Relaxed crystal structures

MgWO4 (C2/m), relaxed in r2SCAN:
{"group": "C2/m", "cell": {"a": 12.531, "b": 3.822, "c": 6.659, "beta": 107.31}, "sites": [["Mg", "4i", 0.1985, 0, 0.3125], ["W", "4i", 0.1053, 0, 0.7224], ["O", "4i", 0.1412, 0, -0.0042], ["O", "4i", 0.2443, 0, 0.6511], ["O", "4i", 0.0482, 0, 0.3618], ["O", "4i", 0.3835, 0, 0.3048]]}

MgWO4 (P21212), relaxed in r2SCAN+rVV10:
{"group": "P2_12_12", "cell": {"a": 5.006, "b": 4.518, "c": 5.745}, "sites": [["W", "2a", 0, 0, 0.8648], ["Mg", "2b", 0, 0.5, 0.4048], ["O", "4c", 0.16, 0.2301, 0.6455], ["O", "4c", 0.1844, 0.2644, 0.1124]]}

MgMoO4 (C2/c), relaxed in r2SCAN+rVV10:
{"group": "C2/c", "cell": {"a": 11.21, "b": 5.622, "c": 4.813, "beta": 118.38}, "sites": [["Mg", "4c", 0.25, 0.25, 0], ["Mo", "4e", 0, 0.2, 0.25], ["O", "8f", 0.1049, 0.0991, 0.0607], ["O", "8f", 0.1247, 0.3804, 0.5442]]}

MgMoO4 (P2/c), relaxed in r2SCAN+rVV10:
{"group": "P2/c", "cell": {"a": 5.356, "b": 5.376, "c": 5.607, "beta": 116.12}, "sites": [["Mg", "2f", 0.5, 0.6326, 0.25], ["Mo", "2e", 0, 0.146, 0.25], ["O", "4g", 0.1868, 0.1149, 0.6485], ["O", "4g", 0.2815, 0.3615, 0.3354]]}
